Relaxed structures from a DFT study of these cases:
- the reaction MeSO3H → O3SMe* + H* (by O-H scission; MeSO3H = methanesulfonic acid) on amorphous Al2O3 with 7.2 OH per nm²
- the reaction OH* + MeSO3H → O3SMe* + H2O (MeSO3H = methanesulfonic acid) on amorphous Al2O3 with 7.2 OH per nm²
- methanesulfonic acid adsorbed on amorphous Al2O3 with 7.2 OH per nm²

They can include metastable forms and reference structures, such as a clean host or a free molecule. Learned potentials proposed many of the starting structures, and made any amorphous part.

A slab (Al36CH18O64S), relaxed in r2SCAN+rVV10 with the first 52 atoms held:
120
Lattice="10.3634 0 0 -0.0736 10.699 0 0 0 30" pbc="T T F"
H 0.559 4.656 6
H 9.607 0.713 6.198
H 5.632 10.403 6.731
O 0.467 5.129 6.828
O 9.748 10.666 6.761
H 9.216 6.821 7.071
O 5.081 10.394 7.52
H 5.85 3.325 7.611
H 1.074 0.032 7.696
O 8.667 6.339 7.703
O 9.895 2.857 7.856
O 7.309 9.059 7.923
O 7.394 1.112 8.008
O 5.21 2.731 8.013
O 2.407 3.369 8.13
Al 9.449 4.684 8.081
Al 1.776 5.05 8.104
O 2.843 6.349 8.106
Al 8.641 10.293 8.097
O 1.708 0.529 8.281
Al 1.059 2.227 8.485
Al 5.694 1.061 8.626
O 7.882 4.029 8.639
O 9.609 8.793 8.656
Al 8.473 2.212 8.85
Al 5.698 9.097 8.78
Al 8.071 7.672 8.858
O 3.776 9.044 9.201
Al 3.864 3.176 9.336
O 0.419 4.942 9.326
O 9.387 0.712 9.424
Al 3.141 7.388 9.432
O 4.031 1.361 9.509
O 6.329 7.542 9.528
Al 2.936 10.63 9.5
O 5.972 10.427 9.972
Al 6.879 4.149 10.114
O 0.801 2.328 10.245
O 5.134 4.168 10.174
Al 10.305 8.272 10.16
O 1.593 7.613 10.329
O 9.011 7.104 10.36
O 7.605 2.534 10.503
O 2.728 4.054 10.619
Al 0.226 0.58 10.739
O 4.096 6.629 10.674
Al 0.954 4.024 10.782
O 1.936 10.629 10.955
O 7.274 5.504 11.122
Al 5.875 6.843 11.183
O 9.971 9.604 11.252
Al 4.009 4.947 11.604
Al 5.891 10.125 11.65
Al 8.885 5.946 11.722
O 10.045 4.549 11.954
Al 8.037 1.814 12.076
Al 1.996 7.275 12.083
O 9.754 1.33 12.211
O 6.353 8.434 12.209
O 4.386 10.533 12.508
O 6.897 0.569 12.566
O 2.489 5.657 12.572
O 5.259 5.922 12.629
O 4.494 3.514 12.704
O 0.283 7.442 12.66
Al 2.544 10.395 12.689
Al 10.09 9.137 12.896
O 2.751 8.536 13.061
O 7.653 3.138 13.167
O 2.284 1.432 13.323
O 8.62 5.969 13.533
O 0.878 10.226 13.534
Al 5.995 3.255 13.649
Al 0.388 1.205 13.723
Al 3.474 2.584 13.82
Al 9.596 4.397 13.82
Al 7.072 8.459 13.885
O 8.809 8.643 13.949
Al 5.309 0.201 14.068
Al 2.256 5.356 14.313
Al 5.119 6.151 14.317
O 0.245 2.926 14.365
Al 9.978 7.044 14.424
O 5.067 1.9 14.466
O 0.539 5.499 14.532
H 1.173 3.268 14.663
O 2.632 3.744 14.787
O 6.51 7.077 14.83
O 6.594 9.956 14.774
O 9.388 0.913 14.922
O 5.866 4.582 14.92
O 3.5 6.565 14.873
Al 2.848 8.332 14.939
O 3.847 10.004 14.926
O 1.016 8.044 15.155
O 8.599 4.167 15.372
Al 7.688 5.725 15.494
Al 8.008 10.664 15.643
Al 9.13 2.514 15.846
H 5.678 4.148 15.833
H 3.85 10.038 15.903
O 9.004 6.877 15.965
H 0.899 8.207 16.101
O 7.57 1.58 16.314
H 8.741 7.733 16.379
O 3.02 8.574 16.701
H 6.81 1.966 16.77
O 8.464 9.443 16.79
O 5.761 3.556 17.223
O 6.939 5.665 17.179
O 10.01 2.512 17.324
H 3.294 7.859 17.275
H 0.422 3.057 17.454
H 8.906 9.71 17.596
S 6.249 4.671 18.074
H 8.31 3.569 18.488
O 5.255 5.297 18.884
C 7.517 4.009 19.098
H 7.055 3.258 19.737
H 7.903 4.828 19.701

A slab (Al36CH18O64S), relaxed in r2SCAN+rVV10 with the first 52 atoms held:
120
Lattice="10.3634 0 0 -0.0736 10.699 0 0 0 30" pbc="T T F"
H 0.559 4.656 6
H 9.607 0.713 6.198
H 5.632 10.403 6.731
O 0.467 5.129 6.828
O 9.748 10.666 6.761
H 9.216 6.821 7.071
O 5.081 10.394 7.52
H 5.85 3.325 7.611
H 1.074 0.032 7.696
O 8.667 6.339 7.703
O 9.895 2.857 7.856
O 7.309 9.059 7.923
O 7.394 1.112 8.008
O 5.21 2.731 8.013
O 2.407 3.369 8.13
Al 9.449 4.684 8.081
Al 1.776 5.05 8.104
O 2.843 6.349 8.106
Al 8.641 10.293 8.097
O 1.708 0.529 8.281
Al 1.059 2.227 8.485
Al 5.694 1.061 8.626
O 7.882 4.029 8.639
O 9.609 8.793 8.656
Al 8.473 2.212 8.85
Al 5.698 9.097 8.78
Al 8.071 7.672 8.858
O 3.776 9.044 9.201
Al 3.864 3.176 9.336
O 0.419 4.942 9.326
O 9.387 0.712 9.424
Al 3.141 7.388 9.432
O 4.031 1.361 9.509
O 6.329 7.542 9.528
Al 2.936 10.63 9.5
O 5.972 10.427 9.972
Al 6.879 4.149 10.114
O 0.801 2.328 10.245
O 5.134 4.168 10.174
Al 10.305 8.272 10.16
O 1.593 7.613 10.329
O 9.011 7.104 10.36
O 7.605 2.534 10.503
O 2.728 4.054 10.619
Al 0.226 0.58 10.739
O 4.096 6.629 10.674
Al 0.954 4.024 10.782
O 1.936 10.629 10.955
O 7.274 5.504 11.122
Al 5.875 6.843 11.183
O 9.971 9.604 11.252
Al 4.009 4.947 11.604
Al 5.884 10.109 11.643
Al 8.889 5.938 11.718
O 10.062 4.548 11.954
Al 8.014 1.801 12.085
Al 1.997 7.28 12.075
O 9.735 1.309 12.203
O 6.366 8.44 12.209
O 4.383 10.549 12.499
O 6.878 0.546 12.578
O 2.475 5.651 12.56
O 5.231 5.975 12.615
O 0.297 7.447 12.67
Al 2.551 10.393 12.681
O 4.508 3.583 12.786
Al 10.1 9.139 12.902
O 2.765 8.531 13.055
O 7.657 3.06 13.245
O 2.292 1.45 13.306
O 8.64 5.963 13.51
O 0.9 10.237 13.519
Al 0.388 1.22 13.702
Al 3.523 2.545 13.784
Al 6.029 3.342 13.801
Al 9.638 4.402 13.834
Al 7.077 8.468 13.895
Al 5.362 0.221 14.041
O 8.821 8.64 13.963
Al 2.256 5.409 14.289
Al 5.17 6.134 14.321
O 0.152 2.887 14.373
Al 9.938 7.037 14.436
O 5.067 1.903 14.488
O 0.558 5.507 14.564
H 1.607 3.347 14.77
O 2.563 3.708 14.779
O 6.618 9.972 14.794
O 6.013 4.697 14.91
O 3.513 6.542 14.875
O 6.485 7.149 14.876
Al 2.864 8.33 14.921
O 3.887 9.99 14.908
O 9.442 0.8 14.951
O 1.018 8.035 15.156
O 8.628 4.182 15.391
Al 7.562 5.637 15.491
Al 9.103 2.488 15.586
Al 8.025 10.626 15.685
H 3.91 10.031 15.882
O 8.937 6.813 15.952
H 0.927 8.171 16.108
O 7.639 1.594 16.29
H 8.664 7.647 16.387
O 3.018 8.553 16.698
H 6.966 2.019 16.854
O 8.406 9.426 16.877
H 0.454 3.219 17.144
O 10.024 2.678 17.237
H 3.379 7.829 17.207
O 6.971 5.555 17.287
H 8.943 9.659 17.633
H 9.401 3.214 17.837
O 6.213 3.292 17.853
S 7.019 4.427 18.259
O 8.394 4.086 18.634
H 5.258 5.397 19.457
C 6.281 5.122 19.701
H 6.857 5.995 19.995
H 6.301 4.363 20.479

A slab (Al36CH18O64S), relaxed in r2SCAN+rVV10 with the first 52 atoms held:
120
Lattice="10.3634 0 0 -0.0736 10.699 0 0 0 30" pbc="T T F"
H 0.559 4.656 6
H 9.607 0.713 6.198
H 5.632 10.403 6.731
O 0.467 5.129 6.828
O 9.748 10.666 6.761
H 9.216 6.821 7.071
O 5.081 10.394 7.52
H 5.85 3.325 7.611
H 1.074 0.032 7.696
O 8.667 6.339 7.703
O 9.895 2.857 7.856
O 7.309 9.059 7.923
O 7.394 1.112 8.008
O 5.21 2.731 8.013
O 2.407 3.369 8.13
Al 9.449 4.684 8.081
Al 1.776 5.05 8.104
O 2.843 6.349 8.106
Al 8.641 10.293 8.097
O 1.708 0.529 8.281
Al 1.059 2.227 8.485
Al 5.694 1.061 8.626
O 7.882 4.029 8.639
O 9.609 8.793 8.656
Al 8.473 2.212 8.85
Al 5.698 9.097 8.78
Al 8.071 7.672 8.858
O 3.776 9.044 9.201
Al 3.864 3.176 9.336
O 0.419 4.942 9.326
O 9.387 0.712 9.424
Al 3.141 7.388 9.432
O 4.031 1.361 9.509
O 6.329 7.542 9.528
Al 2.936 10.63 9.5
O 5.972 10.427 9.972
Al 6.879 4.149 10.114
O 0.801 2.328 10.245
O 5.134 4.168 10.174
Al 10.305 8.272 10.16
O 1.593 7.613 10.329
O 9.011 7.104 10.36
O 7.605 2.534 10.503
O 2.728 4.054 10.619
Al 0.226 0.58 10.739
O 4.096 6.629 10.674
Al 0.954 4.024 10.782
O 1.936 10.629 10.955
O 7.274 5.504 11.122
Al 5.875 6.843 11.183
O 9.971 9.604 11.252
Al 4.009 4.947 11.604
Al 5.912 10.119 11.634
Al 8.892 5.938 11.699
O 10.045 4.548 11.948
Al 8.024 1.818 12.084
Al 1.982 7.267 12.075
O 9.746 1.325 12.222
O 6.378 8.44 12.185
O 4.405 10.541 12.449
O 6.916 0.546 12.571
O 2.463 5.643 12.567
O 5.231 5.969 12.621
O 0.257 7.414 12.664
Al 2.574 10.402 12.721
O 4.487 3.575 12.776
Al 10.099 9.125 12.901
O 2.727 8.523 13.048
O 7.648 3.142 13.169
O 2.29 1.465 13.305
O 8.599 5.925 13.513
O 0.877 10.229 13.553
Al 0.391 1.202 13.729
Al 6.012 3.35 13.754
Al 9.626 4.346 13.797
Al 3.497 2.573 13.858
Al 7.056 8.501 13.865
Al 5.318 0.231 14.015
O 8.807 8.627 13.962
O 0.296 2.926 14.294
Al 2.252 5.402 14.306
Al 5.114 6.147 14.325
O 5.101 1.916 14.458
O 0.531 5.49 14.539
Al 9.946 7.03 14.46
H 1.137 3.245 14.71
O 6.48 7.144 14.804
O 6.569 9.976 14.768
O 3.726 10.08 14.773
O 2.731 3.814 14.877
O 6.03 4.716 14.908
O 3.481 6.594 14.875
Al 2.835 8.375 14.936
O 9.375 0.948 14.966
Al 7.62 5.634 15.098
O 0.968 8.033 15.17
O 8.62 4.129 15.349
H 3.483 10.537 15.607
Al 7.993 10.647 15.646
Al 9.039 2.499 15.921
O 8.843 6.734 15.943
H 0.799 8.403 16.046
H 3.061 3.695 16.172
O 2.962 1.329 16.307
H 8.563 7.588 16.338
O 7.527 1.519 16.395
O 3.011 8.648 16.676
O 8.487 9.387 16.741
H 6.705 1.718 16.871
O 3.379 3.529 17.215
O 10.115 2.597 17.27
H 2.976 7.884 17.252
S 3.575 2.026 17.43
H 10.298 3.487 17.576
H 8.709 9.617 17.644
O 4.957 1.723 17.713
H 1.571 1.881 18.596
C 2.61 1.667 18.852
H 2.751 0.608 19.059
H 2.966 2.276 19.68

A slab (Al36CH18O64S), relaxed in r2SCAN+rVV10 with the first 52 atoms held:
120
Lattice="10.3634 0 0 -0.0736 10.699 0 0 0 30" pbc="T T F"
H 0.559 4.656 6
H 9.607 0.713 6.198
H 5.632 10.403 6.731
O 0.467 5.129 6.828
O 9.748 10.666 6.761
H 9.216 6.821 7.071
O 5.081 10.394 7.52
H 5.85 3.325 7.611
H 1.074 0.032 7.696
O 8.667 6.339 7.703
O 9.895 2.857 7.856
O 7.309 9.059 7.923
O 7.394 1.112 8.008
O 5.21 2.731 8.013
O 2.407 3.369 8.13
Al 9.449 4.684 8.081
Al 1.776 5.05 8.104
O 2.843 6.349 8.106
Al 8.641 10.293 8.097
O 1.708 0.529 8.281
Al 1.059 2.227 8.485
Al 5.694 1.061 8.626
O 7.882 4.029 8.639
O 9.609 8.793 8.656
Al 8.473 2.212 8.85
Al 5.698 9.097 8.78
Al 8.071 7.672 8.858
O 3.776 9.044 9.201
Al 3.864 3.176 9.336
O 0.419 4.942 9.326
O 9.387 0.712 9.424
Al 3.141 7.388 9.432
O 4.031 1.361 9.509
O 6.329 7.542 9.528
Al 2.936 10.63 9.5
O 5.972 10.427 9.972
Al 6.879 4.149 10.114
O 0.801 2.328 10.245
O 5.134 4.168 10.174
Al 10.305 8.272 10.16
O 1.593 7.613 10.329
O 9.011 7.104 10.36
O 7.605 2.534 10.503
O 2.728 4.054 10.619
Al 0.226 0.58 10.739
O 4.096 6.629 10.674
Al 0.954 4.024 10.782
O 1.936 10.629 10.955
O 7.274 5.504 11.122
Al 5.875 6.843 11.183
O 9.971 9.604 11.252
Al 4.009 4.947 11.604
Al 8.886 5.938 11.701
Al 5.924 10.128 11.65
O 10.07 4.57 11.966
Al 8.04 1.789 12.074
Al 1.982 7.277 12.076
O 9.768 1.337 12.201
O 6.344 8.423 12.174
O 7.075 0.427 12.522
O 2.441 5.634 12.546
O 4.42 10.562 12.503
O 5.232 5.951 12.609
O 0.288 7.47 12.719
Al 2.553 10.393 12.744
O 4.472 3.597 12.818
Al 10.065 9.167 12.903
O 2.785 8.498 13.051
O 2.241 1.488 13.248
O 7.585 3.023 13.236
O 8.633 5.965 13.503
O 0.875 10.236 13.542
Al 0.379 1.227 13.722
Al 3.459 2.557 13.781
Al 5.984 3.313 13.818
Al 9.721 4.413 13.83
Al 7.03 8.526 13.839
O 8.782 8.67 13.973
Al 5.136 0.181 14.148
Al 2.243 5.383 14.274
Al 5.124 6.132 14.308
O 0.132 2.893 14.379
O 4.992 1.898 14.514
Al 9.986 7.109 14.511
O 0.558 5.553 14.59
O 2.549 3.708 14.818
O 3.481 6.495 14.849
O 6.475 7.15 14.769
O 6.447 9.962 14.778
O 3.453 10.205 14.754
O 9.362 0.824 14.938
H 1.615 3.328 14.899
O 6.031 4.715 14.922
Al 2.859 8.331 14.916
Al 7.631 5.687 15.065
O 8.619 4.222 15.334
O 1.044 8.073 15.268
H 3 10.664 15.513
Al 9.034 2.513 15.561
Al 7.923 10.626 15.611
O 8.832 6.803 15.941
H 0.857 8.565 16.101
O 7.487 1.614 16.159
H 8.51 7.65 16.327
O 2.03 0.75 16.523
O 3.532 8.487 16.535
H 6.793 1.915 16.745
O 8.281 9.433 16.804
H 3.554 7.667 17.03
O 9.817 2.764 17.211
H 9.126 9.54 17.264
H 10.139 3.658 17.358
O 0.695 9.583 17.501
S 1.495 0.129 17.747
H -0.003 2.066 17.768
H 3.426 9.769 18.235
O 0.675 1.088 18.516
C 2.788 10.456 18.791
H 3.368 0.692 19.021
H 2.398 9.999 19.699

A slab (Al36CH18O64S), relaxed in r2SCAN+rVV10 with the first 52 atoms held:
120
Lattice="10.3634 0 0 -0.0736 10.699 0 0 0 30" pbc="T T F"
H 0.559 4.656 6
H 9.607 0.713 6.198
H 5.632 10.403 6.731
O 0.467 5.129 6.828
O 9.748 10.666 6.761
H 9.216 6.821 7.071
O 5.081 10.394 7.52
H 5.85 3.325 7.611
H 1.074 0.032 7.696
O 8.667 6.339 7.703
O 9.895 2.857 7.856
O 7.309 9.059 7.923
O 7.394 1.112 8.008
O 5.21 2.731 8.013
O 2.407 3.369 8.13
Al 9.449 4.684 8.081
Al 1.776 5.05 8.104
O 2.843 6.349 8.106
Al 8.641 10.293 8.097
O 1.708 0.529 8.281
Al 1.059 2.227 8.485
Al 5.694 1.061 8.626
O 7.882 4.029 8.639
O 9.609 8.793 8.656
Al 8.473 2.212 8.85
Al 5.698 9.097 8.78
Al 8.071 7.672 8.858
O 3.776 9.044 9.201
Al 3.864 3.176 9.336
O 0.419 4.942 9.326
O 9.387 0.712 9.424
Al 3.141 7.388 9.432
O 4.031 1.361 9.509
O 6.329 7.542 9.528
Al 2.936 10.63 9.5
O 5.972 10.427 9.972
Al 6.879 4.149 10.114
O 0.801 2.328 10.245
O 5.134 4.168 10.174
Al 10.305 8.272 10.16
O 1.593 7.613 10.329
O 9.011 7.104 10.36
O 7.605 2.534 10.503
O 2.728 4.054 10.619
Al 0.226 0.58 10.739
O 4.096 6.629 10.674
Al 0.954 4.024 10.782
O 1.936 10.629 10.955
O 7.274 5.504 11.122
Al 5.875 6.843 11.183
O 9.971 9.604 11.252
Al 4.009 4.947 11.604
Al 5.904 10.124 11.644
Al 8.885 5.94 11.718
O 10.042 4.543 11.952
Al 8.038 1.821 12.083
Al 2 7.263 12.073
O 9.759 1.325 12.216
O 6.377 8.443 12.198
O 4.397 10.534 12.495
O 6.899 0.572 12.568
O 2.474 5.643 12.566
O 5.233 5.973 12.619
O 0.273 7.423 12.645
O 4.527 3.549 12.749
Al 2.562 10.39 12.682
Al 10.098 9.126 12.897
O 2.751 8.528 13.046
O 7.696 3.127 13.203
O 2.317 1.425 13.33
O 8.607 5.944 13.539
O 0.893 10.218 13.524
Al 0.419 1.197 13.712
Al 6.037 3.333 13.748
Al 3.508 2.587 13.832
Al 9.591 4.358 13.812
Al 7.064 8.461 13.879
Al 5.342 0.222 14.041
O 8.817 8.621 13.964
Al 2.261 5.345 14.309
Al 5.145 6.121 14.327
O 0.267 2.906 14.363
Al 9.97 7.01 14.394
O 5.098 1.908 14.496
O 0.537 5.483 14.531
H 1.212 3.257 14.652
O 2.615 3.726 14.79
O 6.62 9.973 14.76
O 9.437 0.882 14.937
O 6.022 4.677 14.889
O 3.5 6.552 14.869
O 6.496 7.127 14.858
Al 2.857 8.315 14.914
O 3.887 9.981 14.9
O 0.999 8.023 15.129
O 8.659 4.144 15.4
Al 7.559 5.594 15.38
Al 8.053 10.622 15.615
Al 9.189 2.492 15.839
H 3.882 10.024 15.875
O 8.958 6.838 15.967
H 0.867 8.31 16.042
O 7.627 1.528 16.348
H 8.66 7.75 16.264
H 6.779 1.848 16.656
O 2.985 8.597 16.676
O 8.483 9.352 16.732
O 7.032 5.501 17.235
H 9.275 6.3 17.206
O 10.066 2.475 17.325
H 3.184 7.867 17.261
H 0.446 3.064 17.455
H 8.768 9.556 17.624
O 9.223 5.933 18.218
H 8.462 3.345 18.526
S 7.76 5.591 18.524
C 7.859 3.972 19.189
H 6.839 3.61 19.306
O 7.174 6.475 19.473
H 8.339 4.06 20.163

A slab (Al36CH18O64S), relaxed in r2SCAN+rVV10 with the first 52 atoms held:
120
Lattice="10.3634 0 0 -0.0736 10.699 0 0 0 30" pbc="T T F"
H 0.559 4.656 6
H 9.607 0.713 6.198
H 5.632 10.403 6.731
O 0.467 5.129 6.828
O 9.748 10.666 6.761
H 9.216 6.821 7.071
O 5.081 10.394 7.52
H 5.85 3.325 7.611
H 1.074 0.032 7.696
O 8.667 6.339 7.703
O 9.895 2.857 7.856
O 7.309 9.059 7.923
O 7.394 1.112 8.008
O 5.21 2.731 8.013
O 2.407 3.369 8.13
Al 9.449 4.684 8.081
Al 1.776 5.05 8.104
O 2.843 6.349 8.106
Al 8.641 10.293 8.097
O 1.708 0.529 8.281
Al 1.059 2.227 8.485
Al 5.694 1.061 8.626
O 7.882 4.029 8.639
O 9.609 8.793 8.656
Al 8.473 2.212 8.85
Al 5.698 9.097 8.78
Al 8.071 7.672 8.858
O 3.776 9.044 9.201
Al 3.864 3.176 9.336
O 0.419 4.942 9.326
O 9.387 0.712 9.424
Al 3.141 7.388 9.432
O 4.031 1.361 9.509
O 6.329 7.542 9.528
Al 2.936 10.63 9.5
O 5.972 10.427 9.972
Al 6.879 4.149 10.114
O 0.801 2.328 10.245
O 5.134 4.168 10.174
Al 10.305 8.272 10.16
O 1.593 7.613 10.329
O 9.011 7.104 10.36
O 7.605 2.534 10.503
O 2.728 4.054 10.619
Al 0.226 0.58 10.739
O 4.096 6.629 10.674
Al 0.954 4.024 10.782
O 1.936 10.629 10.955
O 7.274 5.504 11.122
Al 5.875 6.843 11.183
O 9.971 9.604 11.252
Al 4.009 4.947 11.604
Al 5.924 10.111 11.634
Al 8.888 5.933 11.702
O 10.066 4.565 11.961
Al 8.024 1.82 12.091
Al 1.975 7.262 12.069
O 9.754 1.328 12.218
O 6.397 8.434 12.184
O 4.415 10.522 12.457
O 6.937 0.523 12.573
O 2.473 5.656 12.571
O 5.229 5.982 12.624
O 0.268 7.446 12.684
Al 2.578 10.416 12.706
O 4.487 3.586 12.79
Al 10.096 9.15 12.899
O 2.734 8.528 13.021
O 7.614 3.127 13.167
O 2.316 1.45 13.317
O 8.622 5.945 13.516
O 0.884 10.237 13.561
Al 0.407 1.231 13.728
Al 5.999 3.339 13.769
Al 9.702 4.383 13.828
Al 3.486 2.6 13.895
Al 7.066 8.501 13.867
Al 5.319 0.228 14.015
O 8.821 8.655 13.988
O 0.337 2.948 14.308
Al 2.276 5.374 14.312
Al 5.123 6.145 14.326
O 5.088 1.9 14.458
Al 9.962 7.068 14.476
O 0.563 5.558 14.562
H 1.248 3.266 14.677
O 2.66 3.792 14.843
O 6.486 7.148 14.807
O 3.691 10.049 14.805
O 6.558 9.966 14.776
O 9.382 0.957 14.935
O 6.04 4.721 14.912
O 3.481 6.63 14.882
Al 2.837 8.383 14.855
Al 7.637 5.631 15.086
O 1.006 8.099 15.242
O 8.649 4.141 15.333
H 3.36 10.693 15.511
Al 8.004 10.659 15.618
Al 9.044 2.502 15.911
O 8.849 6.748 15.941
H 0.664 8.738 15.881
H 8.565 7.595 16.345
O 3.005 1.151 16.406
O 7.525 1.52 16.355
O 3.169 8.494 16.739
O 8.556 9.416 16.716
H 6.696 1.692 16.841
O 10.046 2.54 17.309
H 2.965 7.74 17.297
H 3.405 9.311 17.331
H 0.103 3.374 17.517
O 5.067 1.731 17.623
H 8.609 9.64 17.647
S 3.751 1.121 17.683
O 3.708 10.443 18.222
H 2.815 3.11 18.446
H 1.754 1.711 18.763
C 2.778 2.08 18.797
H 3.211 1.996 19.791

A slab (Al36CH16O63S), relaxed in r2SCAN+rVV10 with the first 52 atoms held:
117
Lattice="10.3634 0 0 -0.0736 10.699 0 0 0 30" pbc="T T F"
H 0.559 4.656 6
H 9.607 0.713 6.199
H 5.632 10.403 6.731
O 0.467 5.129 6.829
O 9.748 10.666 6.761
H 9.216 6.821 7.071
O 5.081 10.394 7.52
H 5.85 3.325 7.611
H 1.074 0.032 7.696
O 8.667 6.339 7.703
O 9.895 2.857 7.856
O 7.309 9.059 7.923
O 7.394 1.112 8.008
O 5.21 2.731 8.013
O 2.407 3.369 8.13
Al 9.449 4.684 8.081
Al 1.776 5.05 8.104
O 2.843 6.349 8.106
Al 8.641 10.293 8.097
O 1.708 0.529 8.281
Al 1.059 2.227 8.485
Al 5.694 1.061 8.626
O 7.882 4.029 8.639
O 9.609 8.793 8.656
Al 8.473 2.212 8.85
Al 5.698 9.097 8.78
Al 8.071 7.672 8.858
O 3.776 9.044 9.201
Al 3.864 3.176 9.336
O 0.419 4.942 9.326
O 9.387 0.712 9.424
Al 3.141 7.388 9.432
O 4.031 1.361 9.509
O 6.329 7.542 9.528
Al 2.936 10.63 9.5
O 5.972 10.427 9.972
Al 6.879 4.149 10.114
O 0.801 2.328 10.245
O 5.134 4.168 10.174
Al 10.305 8.272 10.16
O 1.593 7.613 10.329
O 9.011 7.104 10.36
O 7.605 2.534 10.503
O 2.728 4.054 10.619
Al 0.226 0.58 10.739
O 4.096 6.629 10.674
Al 0.954 4.024 10.781
O 1.936 10.629 10.955
O 7.274 5.504 11.122
Al 5.875 6.843 11.183
O 9.971 9.604 11.252
Al 4.009 4.947 11.604
Al 8.876 5.931 11.714
Al 5.974 10.147 11.703
O 10.031 4.537 11.937
Al 8.147 1.887 12.029
Al 1.955 7.272 12.095
O 9.832 1.381 12.169
O 6.358 8.415 12.162
O 2.436 5.644 12.547
O 4.429 10.53 12.543
O 7.25 0.458 12.618
O 5.221 5.961 12.624
O 4.549 3.526 12.719
Al 2.528 10.36 12.67
O 0.225 7.495 12.752
Al 10.021 9.183 12.923
O 2.741 8.514 13.062
O 7.664 3.11 13.157
O 2.333 1.416 13.265
O 8.652 5.987 13.511
O 0.878 10.227 13.508
Al 0.479 1.239 13.668
Al 3.493 2.593 13.775
Al 6.026 3.273 13.765
Al 9.602 4.353 13.824
Al 6.927 8.373 13.876
O 8.565 9.097 13.911
Al 4.94 0.107 14.251
O 0.32 2.928 14.279
Al 2.283 5.308 14.295
Al 5.126 6.038 14.344
Al 7.873 0.133 14.414
O 5.01 1.844 14.467
O 0.574 5.431 14.544
Al 10.025 6.913 14.477
H 1.209 3.267 14.645
O 9.408 0.925 14.74
O 6.282 9.864 14.654
O 2.681 3.719 14.78
O 3.48 6.528 14.843
O 6.009 4.605 14.903
O 6.453 7.054 14.865
Al 2.776 8.245 14.943
O 3.47 10.055 15.008
O 0.942 8.026 15.205
O 8.637 4.09 15.363
Al 7.541 5.545 15.498
O 7.364 1.466 15.671
Al 8.974 2.377 15.789
O 8.906 6.8 15.858
H 3.413 9.926 16.003
H 6.527 1.634 16.109
H 0.89 8.127 16.168
H 8.642 7.398 16.583
O 2.96 8.479 16.708
H 3.621 7.983 17.205
O 9.764 2.208 17.289
O 6.986 5.572 17.254
H 10.015 2.978 17.796
O 7.47 7.897 17.817
O 5.16 7.054 17.906
S 6.567 6.782 18.062
C 6.826 6.233 19.719
H 7.875 5.971 19.839
H 6.186 5.372 19.898
H 6.557 7.055 20.378

A slab (Al36CH16O63S), relaxed in r2SCAN+rVV10 with the first 52 atoms held:
117
Lattice="10.3634 0 0 -0.0736 10.699 0 0 0 30" pbc="T T F"
H 0.559 4.656 6
H 9.607 0.713 6.198
H 5.632 10.403 6.731
O 0.467 5.129 6.828
O 9.748 10.666 6.761
H 9.216 6.821 7.071
O 5.081 10.394 7.52
H 5.85 3.325 7.611
H 1.074 0.032 7.696
O 8.667 6.339 7.703
O 9.895 2.857 7.856
O 7.309 9.059 7.923
O 7.394 1.112 8.008
O 5.21 2.731 8.013
O 2.407 3.369 8.13
Al 9.449 4.684 8.081
Al 1.776 5.05 8.104
O 2.843 6.349 8.106
Al 8.641 10.293 8.097
O 1.708 0.529 8.281
Al 1.059 2.227 8.485
Al 5.694 1.061 8.626
O 7.882 4.029 8.639
O 9.609 8.793 8.656
Al 8.473 2.212 8.85
Al 5.698 9.097 8.78
Al 8.071 7.672 8.858
O 3.776 9.044 9.201
Al 3.864 3.176 9.336
O 0.419 4.942 9.326
O 9.387 0.712 9.424
Al 3.141 7.388 9.432
O 4.031 1.361 9.509
O 6.329 7.542 9.528
Al 2.936 10.63 9.5
O 5.972 10.427 9.972
Al 6.879 4.149 10.114
O 0.801 2.328 10.245
O 5.134 4.168 10.174
Al 10.305 8.272 10.16
O 1.593 7.613 10.329
O 9.011 7.104 10.36
O 7.605 2.534 10.503
O 2.728 4.054 10.619
Al 0.226 0.58 10.739
O 4.096 6.629 10.674
Al 0.954 4.024 10.782
O 1.936 10.629 10.955
O 7.274 5.504 11.122
Al 5.875 6.843 11.183
O 9.971 9.604 11.252
Al 4.009 4.947 11.604
Al 5.898 10.117 11.633
Al 8.891 5.937 11.707
O 10.07 4.569 11.964
Al 8.016 1.811 12.097
Al 1.98 7.277 12.078
O 9.735 1.313 12.204
O 6.367 8.442 12.183
O 4.389 10.544 12.447
O 6.882 0.547 12.585
O 2.463 5.648 12.562
O 5.234 5.97 12.622
O 0.272 7.446 12.69
Al 2.56 10.406 12.716
O 4.472 3.61 12.814
Al 10.088 9.157 12.904
O 2.757 8.511 13.059
O 2.263 1.494 13.204
O 7.595 3.096 13.211
O 8.618 5.932 13.522
O 0.895 10.237 13.532
Al 0.402 1.223 13.729
Al 3.467 2.557 13.783
Al 5.988 3.35 13.802
Al 9.707 4.385 13.834
Al 7.044 8.511 13.862
Al 5.296 0.248 14.004
O 8.794 8.635 13.952
Al 2.248 5.412 14.292
Al 5.123 6.154 14.325
O 0.147 2.889 14.354
O 5.025 1.921 14.494
Al 9.947 7.079 14.482
O 0.554 5.549 14.574
O 3.634 10.178 14.746
O 2.571 3.731 14.816
O 6.482 7.15 14.799
O 6.508 9.968 14.779
O 9.324 0.815 14.864
H 1.643 3.344 14.907
O 6.024 4.725 14.938
O 3.481 6.558 14.882
Al 2.833 8.381 14.926
Al 7.638 5.651 15.105
O 0.978 8.085 15.216
O 8.638 4.176 15.388
Al 9.134 2.487 15.616
H 3.336 10.566 15.584
Al 7.947 10.633 15.639
O 8.834 6.784 15.947
O 1.699 1.127 16.026
H 0.777 8.558 16.035
O 7.585 1.609 16.271
H 8.53 7.633 16.342
O 3.176 8.671 16.628
O 8.337 9.41 16.8
H 6.891 1.922 16.85
O 10.218 2.32 17.097
S 0.925 1.261 17.257
H 3.021 7.961 17.251
H 9.062 9.662 17.385
O 0.393 0.033 17.795
H 2.391 2.903 18.07
C 1.994 1.97 18.465
H 2.79 1.249 18.645
H 1.422 2.141 19.373
